Relaxed structures: Immm Rb2PtS2(011) on P-3m1 MgCl2(0001)

2 cells of Rb2PtS2(011) on 4 of MgCl2(0001), with [100] along [11-20]; the film is strained by +2.7% and −0.7% in the plane and −0.7% along its normal. The learned potential PET-MAD placed the film on the substrate, for up to three pairs of terminations. DFT then relaxed up to 6 Å on each side of the interface, with the rest of the substrate held and the rest of the film rigid, and the same atoms of each slab alone.

The interface (32 Cl, 16 Mg, 8 Pt, 16 Rb and 16 S atoms), relaxed in r2SCAN+rVV10:
88
Lattice="3.6148 0 0 0 12.5219 0 0 0 57.6" pbc="T T F"
Cl 1.804 1.04 6.811
Cl 3.611 4.17 6.811
Cl 1.804 7.301 6.811
Cl 3.611 10.431 6.811
Mg 1.801 3.126 8.189
Mg 3.608 6.256 8.189
Mg 1.801 9.387 8.189
Mg 3.608 12.517 8.189
Cl 3.61 2.082 9.553
Cl 1.803 5.213 9.553
Cl 3.61 8.343 9.553
Cl 1.803 11.474 9.553
Cl 1.807 1.044 12.647
Cl 0 4.174 12.647
Cl 1.807 7.304 12.647
Cl 0 10.435 12.647
Mg 0 0 14.013
Mg 1.807 3.13 14.013
Mg 0 6.261 14.013
Mg 1.807 9.391 14.013
Cl 0 2.087 15.379
Cl 1.807 5.218 15.379
Cl 0 8.348 15.379
Cl 1.807 11.478 15.379
Cl 1.807 1.044 18.491
Cl 0 4.174 18.491
Cl 1.807 7.304 18.491
Cl 0 10.435 18.491
Mg 0 0 19.858
Mg 1.807 3.13 19.858
Mg 0 6.261 19.858
Mg 1.807 9.391 19.858
Cl 0 2.087 21.224
Cl 1.807 5.218 21.224
Cl 0 8.348 21.224
Cl 1.807 11.478 21.224
Cl 0.006 10.433 24.243
Cl 1.813 1.04 24.279
Cl 0.004 4.198 24.322
Cl 1.812 7.258 24.353
Mg 1.814 9.393 25.604
Mg 0.007 12.51 25.645
Mg 1.812 3.123 25.651
Mg 0.004 6.251 25.77
Cl 0.005 2.068 27.015
Cl 0.006 8.4 27.035
Cl 1.815 11.458 26.998
Cl 1.81 5.173 27.116
Rb 3.541 3.566 30.069
Rb 1.736 9.777 30.052
S 1.733 0.759 30.448
S 3.541 6.982 30.472
Pt 1.734 6.072 31.714
Pt 3.541 12.347 31.672
S 3.541 5.13 32.941
S 1.733 11.391 32.896
Rb 1.734 2.247 33.5
Rb 3.541 8.519 33.503
Rb 1.732 5.359 35.713
Rb 3.539 11.619 35.713
S 3.543 2.521 36.261
S 1.736 8.782 36.261
Pt 1.736 1.601 37.491
Pt 3.543 7.862 37.491
S 3.544 0.674 38.714
S 1.736 6.935 38.714
Rb 3.542 4.091 39.264
Rb 1.735 10.352 39.264
Rb 1.732 0.915 41.508
Rb 3.539 7.176 41.508
S 1.736 4.338 42.056
S 3.543 10.599 42.056
Pt 3.543 3.418 43.286
Pt 1.736 9.679 43.286
S 1.736 2.491 44.509
S 3.544 8.752 44.509
Rb 1.735 5.909 45.059
Rb 3.542 12.17 45.059
Rb 3.537 2.742 47.263
Rb 1.729 9.003 47.263
S 3.541 6.157 47.874
S 1.734 12.418 47.874
Pt 1.735 5.187 49.074
Pt 3.542 11.448 49.074
S 3.542 4.25 50.288
S 1.735 10.511 50.288
Rb 1.739 1.465 50.768
Rb 3.546 7.726 50.768

The strained slab of Immm Rb2PtS2(011) alone (8 Pt, 16 Rb and 16 S atoms), relaxed in r2SCAN+rVV10:
40
Lattice="3.6148 0 0 0 12.5219 0 0 0 34.56" pbc="T T F"
Rb 3.54 3.555 6.933
Rb 1.733 9.816 6.932
S 1.732 0.764 7.362
S 3.539 7.025 7.361
Pt 1.732 6.093 8.587
Pt 3.54 12.353 8.588
S 3.54 5.134 9.804
S 1.733 11.394 9.804
Rb 1.733 2.265 10.401
Rb 3.542 8.527 10.401
Rb 1.732 5.372 12.607
Rb 3.539 11.633 12.607
S 3.543 2.534 13.155
S 1.736 8.795 13.155
Pt 1.736 1.614 14.385
Pt 3.544 7.875 14.385
S 3.544 0.687 15.607
S 1.737 6.948 15.607
Rb 3.543 4.105 16.158
Rb 1.735 10.366 16.158
Rb 1.732 0.928 18.402
Rb 3.539 7.189 18.402
S 1.736 4.351 18.95
S 3.543 10.612 18.95
Pt 3.544 3.432 20.18
Pt 1.736 9.693 20.18
S 1.737 2.504 21.403
S 3.544 8.765 21.403
Rb 1.735 5.922 21.953
Rb 3.543 12.183 21.953
Rb 3.537 2.756 24.157
Rb 1.73 9.017 24.157
S 3.541 6.17 24.768
S 1.734 12.431 24.768
Pt 1.735 5.2 25.968
Pt 3.542 11.461 25.968
S 3.543 4.263 27.182
S 1.735 10.524 27.182
Rb 1.739 1.478 27.662
Rb 3.546 7.739 27.662
